Relaxed point defects in Cu2HgGeSeS3 (Cm)

Each is one defect in a periodic cell, named by the atoms that it adds and removes. Nearby atoms may have rearranged, and its site needn't be the most stable one. Unless it was free, the lattice is the bulk crystal's, which may come from another functional.

One interstitial Ge atom (Cu12Ge7Hg6S18Se6, charge +1, atomic moments summing to 0.8 μB), loosely relaxed in r2SCAN:
49
Lattice="3.8917 -7.877 -5.3233 4.0042 -7.877 5.317 -7.8959 -7.877 0.0063" pbc="T T T"
S 1.836 -9.218 -4.398
S -2.198 -13.649 -4.112
Ge 0.714 -12.02 -3.682
Hg 2.866 -11.233 -2.756
Ge 1.847 -7.693 -2.774
Hg -2.003 -15.807 -2.679
Ge -2.283 -11.866 -2.697
Se -0.309 -11.918 -1.364
Se -0.006 -19.7 -1.279
S 0.124 -15.842 -1.322
S -3.977 -11.851 -1.257
S 0.136 -7.883 -1.307
Se 3.685 -7.872 -1.266
Se 3.679 -15.843 -1.235
Se -4.205 -7.883 -1.239
Se -0.315 -3.939 -1.163
S 4.467 -11.865 -1.059
Cu 0.013 -9.833 -0.108
Cu -0.07 -21.771 -0.044
Cu -0.041 -17.66 0.022
Cu 0.001 -13.962 -0.044
Cu 3.908 -13.774 0.02
Cu -4.04 -13.708 0.049
Cu -3.983 -9.974 0.015
Cu 3.895 -9.927 0.009
Cu -0.02 -6.041 0.043
Cu 3.872 -17.978 0.124
Cu -4.084 -5.858 0.072
Cu 0.023 -1.868 0.101
S -2.018 -14.044 1.064
S 1.91 -13.629 1.126
S 1.918 -10.095 1.117
S -1.986 -9.747 1.071
S -2.033 -6.34 1.112
S 1.857 -17.946 1.234
S -2.022 -17.491 1.158
S 5.888 -13.795 1.181
S -5.924 -10.098 1.21
S 1.909 -5.784 1.231
Hg -1.862 -11.905 2.39
Ge 1.922 -11.858 2.542
Ge -2.027 -15.74 2.557
Hg 2.006 -15.733 2.634
Ge -5.757 -11.885 2.618
Hg 5.806 -11.695 2.613
Ge -2.038 -8.043 2.563
Hg 2 -7.991 2.636
S 0.148 -11.882 3.936
S -3.749 -15.774 4.014

S in place of one Ge atom (Cu12Ge5Hg6S19Se6, charge +1, atomic moments summing to 0.8 μB), loosely relaxed in r2SCAN:
48
Lattice="3.8917 -7.877 -5.3233 4.0042 -7.877 5.317 -7.8959 -7.877 0.0063" pbc="T T T"
S -2.028 -13.619 -4.163
S 1.914 -9.646 -4.185
Hg 2.016 -11.983 -2.93
Ge 1.939 -7.882 -2.799
Hg -1.875 -15.781 -2.744
Ge -2.026 -11.87 -2.718
Hg -1.981 -7.887 -2.64
S 1.755 -15.743 -2.36
Se -0.165 -19.68 -1.274
S -3.812 -11.901 -1.329
Se -0.115 -11.878 -1.3
S 4.064 -11.805 -1.346
S 0.215 -7.875 -1.332
Se 3.796 -7.882 -1.301
Se -0.164 -3.857 -1.284
Se -4.207 -7.869 -1.248
Se 3.625 -15.743 -1.06
S 0.178 -15.778 -1.034
Cu 0.061 -9.8 -0.093
Cu 0.054 -5.94 -0.105
Cu 0.053 -21.777 -0.028
Cu -3.986 -13.727 0.015
Cu -3.897 -10.028 -0.031
Cu 3.907 -9.954 -0.03
Cu -3.935 -5.727 -0.05
Cu 0.028 -1.836 0.022
Cu 3.947 -17.886 0.074
Cu -0.024 -17.714 0.139
Cu -0.019 -13.841 0.149
Cu 3.958 -13.609 0.057
S -1.946 -6.005 0.847
S -1.933 -9.723 0.902
S 5.944 -13.987 1.099
S -5.894 -10.047 1.142
S 1.962 -17.944 1.239
S -2.052 -17.532 1.152
S -2.034 -13.995 1.171
S 1.964 -13.572 1.234
S 1.965 -10.012 1.168
S 1.948 -5.717 1.178
Hg -1.958 -11.674 2.397
Hg -1.885 -19.712 2.518
Ge -2.042 -15.76 2.568
Ge 1.939 -11.773 2.593
Hg 1.9 -7.87 2.614
Ge 1.957 -3.93 2.581
S 0.135 -11.757 3.948
S -3.798 -15.761 3.994

Se in place of one Cu atom (Cu11Ge6Hg6S18Se7, charge +1), relaxed in r2SCAN:
48
Lattice="3.8917 -7.877 -5.3233 4.0042 -7.877 5.317 -7.8959 -7.877 0.0063" pbc="T T T"
S 1.867 -9.667 -4.206
S -1.69 -13.641 -3.905
Hg 1.964 -11.827 -2.76
Ge -1.988 -11.725 -2.742
Ge 1.851 -7.954 -2.727
Hg -1.988 -16.081 -2.558
S 4.085 -11.789 -1.357
Se -0.294 -19.586 -1.31
S 0.166 -15.683 -1.31
Se 3.719 -15.737 -1.268
S -3.765 -11.793 -1.339
S 0.109 -7.929 -1.304
Se -4.164 -7.843 -1.269
Se -0.212 -4.054 -1.304
Se -0.171 -11.706 -1.227
Se 3.704 -7.837 -1.225
Cu 0.003 -17.564 -0.064
Cu 3.897 -13.647 -0.058
Cu -3.854 -5.758 -0.058
Cu -0.069 -2.02 -0.063
Cu 3.924 -17.832 -0.016
Cu 0.006 -13.816 -0.048
Cu -3.89 -13.628 -0.004
Cu 3.956 -9.957 -0.018
Cu -3.948 -9.934 -0.017
Cu 0.033 -6.099 0.032
Cu 0.012 -9.71 0.108
Se 0.128 -22.264 0.49
S -5.984 -10.045 1.045
S 1.94 -17.896 1.111
S -1.985 -17.483 1.097
S -1.959 -13.922 1.126
S 1.932 -13.565 1.124
S -1.948 -6.089 1.134
S 1.989 -5.664 1.092
S 5.75 -13.982 1.228
S 1.997 -10.014 1.161
S -2.018 -9.632 1.155
Ge -1.956 -15.707 2.493
Ge 1.931 -11.799 2.534
Ge -2.018 -7.858 2.54
Hg 1.911 -7.781 2.483
Ge 1.929 -3.889 2.5
Hg -1.895 -19.511 2.648
Hg 2.027 -15.731 2.55
Hg -1.998 -11.784 2.638
S -3.774 -15.975 3.874
S 0.189 -11.789 3.967

Se in place of one Hg atom (Cu12Ge6Hg5S18Se7, charge +1, atomic moments summing to 0.8 μB), relaxed in r2SCAN:
48
Lattice="3.8917 -7.877 -5.3233 4.0042 -7.877 5.317 -7.8959 -7.877 0.0063" pbc="T T T"
S 1.893 -9.68 -4.158
S -2.025 -13.457 -4.148
Se -2.488 -15.802 -3.199
Ge 1.822 -7.887 -2.81
Hg 1.966 -11.873 -2.727
Ge -2.04 -11.717 -2.71
Se 3.833 -7.883 -1.399
S 0.151 -15.745 -1.332
S -3.793 -11.802 -1.283
S 4.114 -11.84 -1.323
S 0.159 -7.878 -1.306
Se -0.209 -3.951 -1.263
Se -0.184 -19.706 -1.204
Se 3.757 -15.739 -1.249
Se -0.196 -11.78 -1.222
Se -4.161 -7.864 -1.186
Cu 3.955 -17.82 -0.005
Cu 0.012 -17.544 -0.041
Cu 0.01 -13.939 -0.026
Cu -3.885 -13.705 0.011
Cu 3.96 -13.679 0.005
Cu 4.002 -9.957 -0.012
Cu 0.005 -9.715 0.023
Cu 0.04 -6.025 0.013
Cu -3.934 -5.756 0.038
Cu -0.011 -1.875 0.005
Cu 0.033 -21.803 0.067
Cu -3.976 -9.965 0.073
S 1.962 -17.868 1.144
S 1.959 -13.588 1.134
S 2 -10.044 1.106
S -1.954 -6.118 1.147
S 2.005 -5.792 1.139
S -1.974 -17.515 1.168
S -1.956 -13.981 1.176
S 5.91 -13.965 1.161
S -5.97 -10.201 1.158
S -1.986 -9.65 1.176
Ge 1.961 -11.819 2.54
Hg -1.912 -19.661 2.608
Ge -1.975 -15.751 2.587
Hg 1.989 -15.729 2.588
Hg -1.91 -11.812 2.599
Hg 2.036 -7.962 2.611
Ge -2.011 -7.876 2.593
Ge 1.99 -4.06 2.606
S -3.73 -15.756 4.012
S 0.229 -11.8 4.002

Cu in place of one S atom (Cu13Ge6Hg6S17Se6, charge +1), loosely relaxed in r2SCAN:
48
Lattice="3.8917 -7.877 -5.3233 4.0042 -7.877 5.317 -7.8959 -7.877 0.0063" pbc="T T T"
S 1.852 -9.643 -4.221
S -2.019 -13.707 -4.015
Ge -2.116 -11.864 -2.792
Hg 2.022 -11.806 -2.815
Ge 2.02 -7.883 -2.804
Hg -1.904 -7.924 -2.64
Hg -1.123 -15.789 -1.843
Se 3.619 -15.725 -1.372
Se 3.923 -7.878 -1.354
Se -0.187 -19.7 -1.276
S -3.836 -11.807 -1.305
Se -0.207 -11.825 -1.324
S 4.092 -11.817 -1.335
Se -4.144 -7.856 -1.27
S 0.264 -7.88 -1.319
Se -0.229 -3.874 -1.258
Cu 1.206 -15.767 -0.618
Cu 3.909 -17.795 -0.101
Cu -4.069 -13.721 -0.056
Cu 3.976 -13.69 -0.073
Cu 3.858 -9.927 -0.058
Cu 0.036 -9.784 -0.06
Cu 0.013 -5.971 -0.083
Cu -4.005 -9.954 0.027
Cu -4.017 -5.778 0.022
Cu 0.11 -21.76 0.077
Cu -0.164 -17.766 0.13
Cu 0.055 -1.823 0.106
Cu -0.115 -13.708 0.181
S -1.982 -9.669 1.025
S -1.985 -6.064 1.02
S 1.892 -17.879 1.077
S -2.102 -13.996 1.148
S 5.925 -13.997 1.086
S 1.949 -13.625 1.109
S -2.116 -17.564 1.187
S 1.931 -10.016 1.152
S 1.902 -5.732 1.169
S -5.903 -9.942 1.284
Ge -2.126 -7.865 2.366
Hg -1.928 -11.772 2.535
Hg 2.191 -7.863 2.542
Ge 1.946 -3.892 2.532
Ge -1.996 -15.77 2.578
Hg 5.957 -11.921 2.594
Ge 1.917 -11.815 2.552
S 0.164 -11.825 3.982
S -3.709 -15.751 4.063

Cu in place of one S atom (Cu13Ge6Hg6S17Se6, charge -1), loosely relaxed in r2SCAN:
48
Lattice="3.8917 -7.877 -5.3233 4.0042 -7.877 5.317 -7.8959 -7.877 0.0063" pbc="T T T"
S 1.809 -9.619 -4.141
S -2.059 -13.721 -4.036
Ge -2.139 -11.862 -2.851
Hg 1.998 -11.858 -2.777
Ge 1.907 -7.828 -2.77
Hg -1.295 -16.284 -2.162
Se 3.954 -15.85 -1.507
Se -0.264 -11.711 -1.362
Se 3.825 -7.862 -1.417
Se -0.176 -19.718 -1.312
S -3.836 -11.776 -1.342
S 4.117 -11.817 -1.343
Se -4.109 -7.812 -1.284
S 0.137 -7.791 -1.326
Se -0.223 -3.75 -1.134
Cu 0.599 -15.453 -0.799
Cu 3.982 -13.807 -0.238
Cu -4.094 -13.703 -0.135
Cu 3.862 -9.904 -0.066
Cu -0.004 -9.678 -0.05
Cu 3.865 -17.746 -0.016
Cu -3.941 -9.906 0.01
Cu -0.017 -5.895 -0.037
Cu 0.035 -21.737 0.09
Cu -0.182 -17.788 0.102
Cu -3.994 -5.754 0.054
Cu -0.021 -1.734 0.166
Cu -0.333 -13.417 0.3
S 1.765 -14.113 0.501
S 1.853 -17.916 1.089
S 5.844 -13.946 1.105
S 1.918 -10.167 1.078
S -1.985 -9.608 1.126
S -1.988 -6.09 1.103
S 1.918 -5.779 1.144
S -2.111 -17.526 1.18
S -2.231 -13.935 1.197
S -5.923 -10.042 1.182
Hg 2.278 -8.083 2.44
Hg 2.092 -15.65 2.501
Ge 1.987 -12.073 2.517
Ge 1.954 -3.992 2.505
Ge -1.988 -15.733 2.588
Hg -1.765 -11.73 2.611
Ge -2.003 -7.842 2.589
Hg 5.866 -11.878 2.663
S -3.699 -15.714 4.065
S 0.235 -11.777 4.083

Cu in place of one S atom (Cu13Ge6Hg6S17Se6, charge -3), loosely relaxed in r2SCAN:
48
Lattice="3.8917 -7.877 -5.3233 4.0042 -7.877 5.317 -7.8959 -7.877 0.0063" pbc="T T T"
Cu -2.028 -13.025 -4.841
S 1.925 -9.622 -4.071
Hg -2.497 -15.149 -3.675
Ge -2.167 -11.774 -2.872
Ge 1.879 -15.813 -2.661
Ge 1.931 -7.828 -2.686
Hg 1.952 -11.79 -2.555
Hg 1.863 -3.897 -2.435
S -0.002 -15.825 -1.5
Se 3.882 -7.816 -1.353
Se 3.817 -15.889 -1.257
S 4.208 -11.871 -1.31
S 0.152 -7.779 -1.303
Se -0.457 -3.915 -1.323
Se -0.009 -19.744 -1.236
S -3.831 -11.762 -1.219
Se -0.296 -11.78 -1.242
Se -4.172 -7.997 -1.176
Cu -0.201 -21.906 -0.155
Cu 0.02 -14.001 -0.139
Cu 4.046 -13.77 -0.086
Cu 4.174 -9.908 -0.149
Cu 0.016 -9.687 -0.07
Cu -3.556 -6.061 -0.065
Cu 0.044 -17.582 -0.009
Cu -3.867 -13.677 -0.004
Cu 0.077 -5.908 0.019
Cu 0.049 -1.948 0.048
Cu -3.938 -10.041 0.226
Cu 3.869 -17.751 0.36
S 2.123 -9.973 0.817
S 2.003 -13.548 0.925
S -1.927 -17.564 1.196
S -1.92 -13.987 1.155
S 5.898 -13.931 1.218
S -1.923 -9.661 1.177
S 2.037 -5.728 1.162
S -5.924 -10.03 1.328
S -1.824 -6.124 1.298
S 1.849 -17.561 1.393
Ge 1.556 -11.681 2.302
Hg 1.96 -8.014 2.347
Hg -1.454 -11.819 2.546
Ge -1.994 -15.77 2.563
Hg 1.969 -15.353 2.628
Ge -5.818 -11.851 2.609
S -3.821 -15.893 3.894
S -0.308 -11.942 4.801

Cu in place of one S atom (Cu13Ge6Hg6S17Se6, charge -2, atomic moments summing to 0.8 μB), loosely relaxed in r2SCAN:
48
Lattice="3.8917 -7.877 -5.3233 4.0042 -7.877 5.317 -7.8959 -7.877 0.0063" pbc="T T T"
S 1.811 -9.615 -4.133
S -2.055 -13.728 -4.028
Ge -2.118 -11.859 -2.863
Hg 2.006 -11.883 -2.79
Ge 1.885 -7.821 -2.771
Hg 1.858 -4.013 -2.63
Hg -1.32 -16.329 -2.065
Se 3.975 -15.834 -1.509
S -3.819 -11.783 -1.356
Se -0.25 -11.719 -1.365
Se 3.803 -7.834 -1.429
Se -0.162 -19.709 -1.3
S 4.121 -11.814 -1.339
Se -4.113 -7.822 -1.271
S 0.111 -7.796 -1.346
Se -0.206 -3.741 -1.11
Cu 0.606 -15.488 -0.809
Cu 3.943 -13.801 -0.23
Cu -4.087 -13.69 -0.134
Cu 3.875 -9.885 -0.09
Cu 0.002 -9.674 -0.058
Cu 0.008 -5.915 -0.055
Cu 3.883 -17.746 -0.033
Cu -3.952 -9.932 -0.003
Cu 0.035 -21.727 0.099
Cu -0.196 -17.753 0.099
Cu -3.997 -5.76 0.057
Cu -0.016 -1.727 0.177
Cu -0.38 -13.45 0.269
S 1.722 -14.14 0.5
S 1.853 -17.923 1.071
S 5.829 -13.94 1.103
S 1.928 -10.14 1.058
S -1.982 -9.621 1.089
S -1.964 -6.081 1.066
S 1.925 -5.768 1.146
S -2.132 -17.532 1.219
S -2.258 -13.923 1.24
S -5.915 -10.032 1.204
Hg 2.285 -8.084 2.442
Hg 2.066 -15.662 2.485
Ge 2.027 -12.076 2.499
Ge 1.969 -3.987 2.512
Ge -1.993 -15.732 2.599
Hg -1.739 -11.68 2.612
Ge -2.013 -7.838 2.574
S -3.698 -15.705 4.079
S 0.252 -11.785 4.084

Cu in place of one Se atom (Cu13Ge6Hg6S18Se5, charge +1), relaxed in r2SCAN:
48
Lattice="3.8917 -7.877 -5.3233 4.0042 -7.877 5.317 -7.8959 -7.877 0.0063" pbc="T T T"
S 1.908 -9.599 -4.173
S -2.063 -13.637 -4.133
Ge -2.053 -11.823 -2.764
Hg 1.931 -11.758 -2.825
Hg -1.878 -7.907 -2.729
Ge 2.09 -7.874 -2.664
Hg -2.188 -15.753 -2.587
S 0.126 -15.766 -1.352
S -3.854 -11.819 -1.368
S 4.096 -11.843 -1.366
Se -0.194 -19.687 -1.26
Se 3.731 -15.734 -1.293
Se -0.214 -11.814 -1.259
Se -4.136 -7.876 -1.284
S 0.224 -7.876 -1.295
Se -0.202 -3.914 -1.266
Cu 3.727 -7.894 -0.949
Cu 0.022 -21.772 0.009
Cu 3.94 -17.81 -0.022
Cu 0.033 -17.606 -0.019
Cu 0.066 -13.915 -0.04
Cu 3.943 -13.669 -0.005
Cu -3.988 -9.971 -0.009
Cu -0.047 -9.73 -0.034
Cu -0.036 -6.023 -0.03
Cu -3.985 -5.813 0.01
Cu 0.009 -1.855 0.016
Cu 3.981 -10.172 0.136
Cu -3.89 -13.479 0.16
S 1.961 -17.937 1.139
S -1.992 -17.488 1.091
S -1.945 -13.999 1.099
S 5.928 -14.028 1.128
S 1.943 -10.033 1.104
S -2.018 -9.65 1.123
S -2.004 -6.088 1.126
S 1.952 -5.734 1.109
S 1.962 -13.597 1.158
S -5.943 -10.002 1.183
Hg 5.914 -11.87 2.462
Ge -2.015 -7.869 2.528
Ge 1.982 -3.935 2.542
Ge -1.995 -15.745 2.558
Hg -1.92 -11.797 2.569
Ge 1.952 -11.826 2.556
Hg 2.049 -7.901 2.598
S -3.728 -15.754 4.001
S 0.201 -11.818 4

Cu in place of one Se atom (Cu13Ge6Hg6S18Se5, charge -1), loosely relaxed in r2SCAN:
48
Lattice="3.8917 -7.877 -5.3233 4.0042 -7.877 5.317 -7.8959 -7.877 0.0063" pbc="T T T"
S 1.9 -9.607 -4.18
S -2.049 -13.702 -4.033
Ge -2.057 -11.848 -2.815
Hg 1.946 -11.747 -2.826
Ge 1.902 -7.894 -2.586
Hg -2.748 -15.702 -1.595
S -0.133 -7.877 -1.476
S 0.074 -15.767 -1.439
S 4.141 -11.821 -1.417
Se 3.725 -15.74 -1.276
S -3.785 -11.807 -1.31
Se -0.22 -11.805 -1.288
Se -0.188 -3.901 -1.276
Se -0.212 -19.733 -1.25
Se -4.162 -7.849 -1.226
Cu 2.864 -7.876 -0.368
Cu 0.014 -17.577 -0.08
Cu -0.008 -13.95 -0.085
Cu -0.013 -9.684 -0.109
Cu -0.006 -6.081 -0.099
Cu 3.989 -17.845 -0.032
Cu 3.958 -13.636 -0.044
Cu -4.002 -9.952 0.046
Cu 4.128 -10.039 -0.003
Cu 0.048 -21.785 0.079
Cu -3.758 -13.621 0.052
Cu -3.997 -5.795 0.091
Cu 0.059 -1.878 0.069
S 2.035 -9.891 0.942
S 1.944 -13.495 1.044
S 2.021 -5.858 0.957
S 1.965 -17.964 1.061
S 5.888 -14.048 1.121
S -1.977 -9.649 1.136
S -1.958 -6.082 1.145
S -1.908 -17.568 1.226
S -1.883 -13.944 1.259
S -5.92 -9.967 1.269
Hg 1.838 -15.742 2.382
Ge -5.88 -11.828 2.461
Ge 1.997 -11.757 2.49
Ge -2.039 -7.866 2.545
Ge -1.995 -15.761 2.605
Hg 5.993 -11.983 2.551
Hg -1.893 -11.705 2.673
Hg 2.028 -7.892 2.672
S -3.733 -15.766 4.041
S 0.271 -11.837 3.986

Cu in place of one Se atom (Cu13Ge6Hg6S18Se5, charge -3), loosely relaxed in r2SCAN:
48
Lattice="3.8917 -7.877 -5.3233 4.0042 -7.877 5.317 -7.8959 -7.877 0.0063" pbc="T T T"
S 1.917 -9.57 -4.171
S -2.098 -13.757 -3.974
Ge -2.051 -11.868 -2.802
Hg 1.959 -11.734 -2.83
Ge 1.91 -7.757 -2.669
Hg 1.834 -4.11 -2.688
Hg -2.596 -15.67 -1.792
S -0.14 -7.818 -1.557
S 4.179 -11.812 -1.468
S 0.156 -15.808 -1.435
S -3.805 -11.823 -1.351
Se -0.183 -19.744 -1.31
Se 3.813 -15.822 -1.269
Se -0.204 -11.825 -1.282
Se -4.137 -7.934 -1.233
Se -0.277 -3.926 -1.225
Cu 3.082 -7.789 -0.661
Cu 4.319 -9.96 -0.183
Cu 0.011 -9.646 -0.205
Cu 0.034 -17.62 -0.081
Cu 0.053 -13.978 -0.062
Cu 3.962 -13.642 -0.141
Cu 0.013 -6.081 -0.094
Cu 0.061 -21.783 0.039
Cu 3.995 -17.912 0.035
Cu -3.941 -10.012 0.05
Cu -3.724 -13.553 0.077
Cu 0.069 -1.893 0.056
Cu -3.995 -5.989 0.234
S 2.196 -9.439 0.495
S 5.882 -13.954 1.02
S 1.998 -13.517 1.026
S 2.053 -5.81 1.003
S 1.954 -17.988 1.101
S -1.905 -9.715 1.135
S -1.858 -17.591 1.231
S -1.855 -13.962 1.242
S -5.879 -9.948 1.248
S -1.923 -6.148 1.204
Hg 1.826 -15.65 2.306
Ge -5.856 -11.838 2.395
Ge 1.764 -11.575 2.465
Ge -1.975 -15.782 2.592
Hg 2.065 -8.098 2.579
Ge -1.952 -7.945 2.568
Hg -1.749 -11.733 2.783
S -3.721 -15.778 4.024
S 0.208 -12.031 4.257

Cu in place of one Hg atom (Cu13Ge6Hg5S18Se6, charge -1), relaxed in r2SCAN:
48
Lattice="3.8917 -7.877 -5.3233 4.0042 -7.877 5.317 -7.8959 -7.877 0.0063" pbc="T T T"
S 1.886 -9.65 -4.167
S -2.039 -13.763 -4.031
Cu -1.914 -15.763 -2.773
Ge -2.072 -11.892 -2.77
Hg 1.986 -11.829 -2.733
Ge 1.984 -7.875 -2.745
S -0.024 -15.767 -1.444
Se -3.968 -15.739 -1.395
Se 3.678 -15.75 -1.262
S -3.803 -11.818 -1.287
Se -0.213 -11.814 -1.264
S 4.112 -11.807 -1.311
Se -4.143 -7.872 -1.282
S 0.204 -7.878 -1.321
Se -0.203 -19.701 -1.233
Se -0.206 -3.906 -1.248
Cu 3.949 -9.887 -0.056
Cu 3.935 -17.848 -0.003
Cu -0.032 -17.571 -0.039
Cu -0.002 -13.958 -0.048
Cu -3.946 -13.737 -0.031
Cu 3.953 -13.677 0.003
Cu -3.999 -9.948 0.037
Cu 0.003 -9.739 0.005
Cu 0.013 -6.014 -0.007
Cu -3.996 -5.827 0.046
Cu 0.064 -21.802 0.052
Cu 0.04 -1.851 0.078
S 1.928 -17.976 1.123
S -1.986 -13.983 1.143
S 5.92 -13.984 1.137
S 1.938 -13.607 1.139
S 1.972 -10.026 1.14
S -2.005 -9.654 1.145
S -1.992 -6.109 1.136
S 1.962 -5.671 1.139
S -2.01 -17.533 1.159
S -5.921 -9.871 1.289
Ge 1.947 -11.818 2.549
Ge 1.963 -3.868 2.546
Hg -1.906 -19.71 2.591
Ge -2.007 -15.754 2.554
Hg 2.076 -15.811 2.566
Hg -1.92 -11.822 2.589
Ge -2.091 -7.879 2.564
Hg 2.003 -7.848 2.591
S -3.747 -15.768 4.009
S 0.206 -11.842 4.015

Cu in place of one Ge atom (Cu13Ge5Hg6S18Se6, charge -3), loosely relaxed in r2SCAN:
48
Lattice="3.8917 -7.877 -5.3233 4.0042 -7.877 5.317 -7.8959 -7.877 0.0063" pbc="T T T"
S -2.044 -13.625 -4.164
S 1.919 -9.674 -4.133
Hg 1.991 -12.023 -2.878
Ge -2.021 -11.85 -2.757
Ge 1.898 -7.885 -2.779
Hg -1.798 -15.777 -2.562
Se -0.193 -19.685 -1.256
Se 3.639 -15.762 -1.258
S -3.782 -11.842 -1.316
Se -0.168 -11.813 -1.269
S 4.093 -11.819 -1.312
Se -4.147 -7.881 -1.255
S 0.171 -7.874 -1.321
Se 3.742 -7.868 -1.28
Se -0.196 -3.903 -1.288
S 0.207 -15.751 -1.22
Cu 0.015 -21.771 -0.001
Cu 3.975 -17.785 -0.015
Cu 0.018 -17.607 0.022
Cu -0.035 -13.896 0.018
Cu -3.969 -13.695 0.022
Cu 3.92 -13.732 -0.044
Cu -3.924 -9.981 0.028
Cu 3.935 -9.959 -0.001
Cu 0.002 -9.733 0.012
Cu 0.012 -6.015 -0.003
Cu -3.937 -5.786 0.007
Cu 0.015 -1.858 0.019
S 5.901 -13.987 1.126
S 1.931 -13.572 1.148
S 1.962 -10.013 1.149
S -1.985 -9.611 1.094
S -1.979 -6.13 1.054
S 1.974 -17.946 1.154
S -2.015 -17.555 1.171
S -2.026 -13.965 1.205
S -5.924 -10.032 1.166
S 1.945 -5.719 1.172
Hg -1.903 -11.625 2.446
Cu -2.093 -7.845 2.505
Hg -1.887 -19.738 2.583
Ge -1.989 -15.762 2.557
Hg 2.046 -15.762 2.57
Ge 1.927 -11.79 2.553
Ge 1.952 -3.938 2.568
Hg 1.914 -7.891 2.806
S -3.715 -15.762 4.012
S 0.188 -11.796 3.998

Cu in place of one Ge atom (Cu13Ge5Hg6S18Se6, charge -2, atomic moments summing to 0.9 μB), loosely relaxed in r2SCAN:
48
Lattice="3.8917 -7.877 -5.3233 4.0042 -7.877 5.317 -7.8959 -7.877 0.0063" pbc="T T T"
S -2.044 -13.624 -4.15
S 1.92 -9.686 -4.135
Hg 2.004 -12.021 -2.862
Ge -2.025 -11.84 -2.762
Ge 1.91 -7.89 -2.776
Hg -1.821 -15.79 -2.578
Se -0.191 -19.676 -1.258
S -3.785 -11.844 -1.323
Se -0.167 -11.817 -1.268
S 4.09 -11.827 -1.308
Se -4.15 -7.868 -1.263
S 0.177 -7.878 -1.329
Se 3.746 -7.871 -1.276
Se -0.194 -3.913 -1.272
S 0.189 -15.745 -1.231
Se 3.664 -15.747 -1.247
Cu 0.025 -21.763 -0.003
Cu 3.982 -17.785 -0.016
Cu 0.002 -17.602 0.025
Cu -0.043 -13.9 0.023
Cu -3.978 -13.698 0.02
Cu 3.926 -13.724 -0.017
Cu -3.931 -9.972 -0.003
Cu 3.93 -9.958 -0.003
Cu 0.008 -9.738 0.001
Cu 0.003 -6.009 -0.015
Cu -3.928 -5.778 0.018
Cu 0.015 -1.855 0.014
S 5.917 -13.991 1.133
S -1.987 -9.595 1.058
S -1.973 -6.171 1.057
S 1.974 -17.931 1.151
S -2.022 -17.538 1.172
S -2.029 -13.951 1.2
S 1.931 -13.583 1.157
S -5.924 -10.038 1.162
S 1.964 -10.027 1.163
S 1.941 -5.72 1.172
Hg -1.916 -11.62 2.455
Cu -2.074 -7.878 2.524
Hg -1.892 -19.73 2.578
Hg 2.048 -15.764 2.583
Ge -1.999 -15.749 2.559
Ge 1.931 -11.803 2.558
Ge 1.948 -3.94 2.566
Hg 1.925 -7.884 2.78
S -3.723 -15.758 4.012
S 0.182 -11.8 4.01

Hg in place of one S atom (Cu12Ge6Hg7S17Se6, charge +2), loosely relaxed in r2SCAN:
48
Lattice="3.8917 -7.877 -5.3233 4.0042 -7.877 5.317 -7.8959 -7.877 0.0063" pbc="T T T"
S -1.946 -13.569 -4.189
S 1.906 -9.644 -4.181
Hg -2.284 -15.781 -3.046
Hg 2.094 -11.815 -2.809
Ge 1.911 -7.88 -2.772
Hg -5.869 -11.894 -2.712
Ge -2 -11.846 -2.714
Hg -1.917 -7.881 -2.699
Se -0.124 -19.692 -1.275
Se 3.72 -15.715 -1.285
S -3.753 -11.861 -1.296
Se -0.112 -11.835 -1.274
S 4.141 -11.809 -1.29
S 0.201 -7.879 -1.3
Se -4.105 -7.861 -1.237
Se 3.744 -7.869 -1.23
Se -0.148 -3.908 -1.229
Hg -0.053 -15.755 -1.063
Cu 0.077 -21.763 0.037
Cu 3.955 -17.765 -0.044
Cu -4.006 -13.692 0.033
Cu 3.988 -13.684 -0.013
Cu -3.84 -9.976 -0.044
Cu 3.917 -9.957 0.003
Cu 0.093 -9.775 -0.034
Cu 0.07 -5.993 -0.031
Cu -3.84 -5.771 -0.025
Cu 0.04 -1.857 0.042
Cu -0.067 -17.999 0.387
Cu -0.067 -13.502 0.411
S 5.951 -13.993 1.127
S -5.829 -10.091 1.112
S -1.907 -9.666 1.076
S -1.905 -6.076 1.09
S 2.012 -17.933 1.189
S -2.06 -17.551 1.193
S -2.057 -13.998 1.181
S 2.024 -13.566 1.201
S 1.986 -9.999 1.186
S 1.954 -5.734 1.208
Ge -1.938 -7.874 2.453
Ge -1.96 -15.769 2.616
Hg -1.812 -11.77 2.572
Ge 2.013 -11.776 2.59
Ge 1.986 -3.938 2.588
Hg 2.091 -7.879 2.664
S 0.266 -11.781 4.022
S -3.696 -15.757 4.056

Hg in place of one S atom (Cu12Ge6Hg7S17Se6, charge -2), relaxed in r2SCAN:
48
Lattice="3.8917 -7.877 -5.3233 4.0042 -7.877 5.317 -7.8959 -7.877 0.0063" pbc="T T T"
S -1.991 -13.816 -4.156
S 1.854 -9.658 -4.178
Hg 2.086 -11.945 -2.885
Ge -2 -12.059 -2.806
Ge 1.895 -7.869 -2.806
Hg -5.854 -11.931 -2.729
Hg -1.38 -16.068 -2.336
S 0.082 -7.874 -1.48
Se 3.802 -7.865 -1.462
Se -0.164 -19.767 -1.364
S 4.133 -11.802 -1.364
Se 3.621 -15.71 -1.312
S -3.738 -11.916 -1.338
Se -0.129 -11.846 -1.34
Se -4.145 -7.877 -1.335
Se -0.153 -3.831 -1.275
Hg 0.358 -15.715 -0.207
Cu 3.877 -9.883 -0.158
Cu 0.069 -6.038 -0.163
Cu -4.035 -13.799 -0.08
Cu -3.909 -9.999 -0.128
Cu 0.071 -9.697 -0.115
Cu -3.953 -5.781 -0.091
Cu 0.063 -21.792 0.038
Cu 3.901 -17.737 -0.006
Cu 3.888 -13.668 -0.049
Cu 0.008 -1.843 0.093
Cu -0.24 -18.214 0.404
Cu -0.229 -13.277 0.536
S -1.947 -9.617 0.946
S -1.921 -6.041 0.902
S 1.914 -18.181 1.131
S 5.88 -13.991 1.065
S -5.876 -10.088 1.076
S 1.972 -9.847 1.104
S 1.921 -5.763 1.097
S -2.2 -17.583 1.228
S 1.954 -13.322 1.193
S -2.198 -13.93 1.268
Hg 1.993 -15.779 2.304
Ge -2.317 -7.792 2.435
Hg -1.804 -11.551 2.516
Ge 1.959 -3.96 2.452
Ge -2.046 -15.764 2.593
Ge 2.007 -11.576 2.558
Hg 1.948 -7.802 2.747
S -3.748 -15.78 4.05
S 0.242 -11.732 4.003
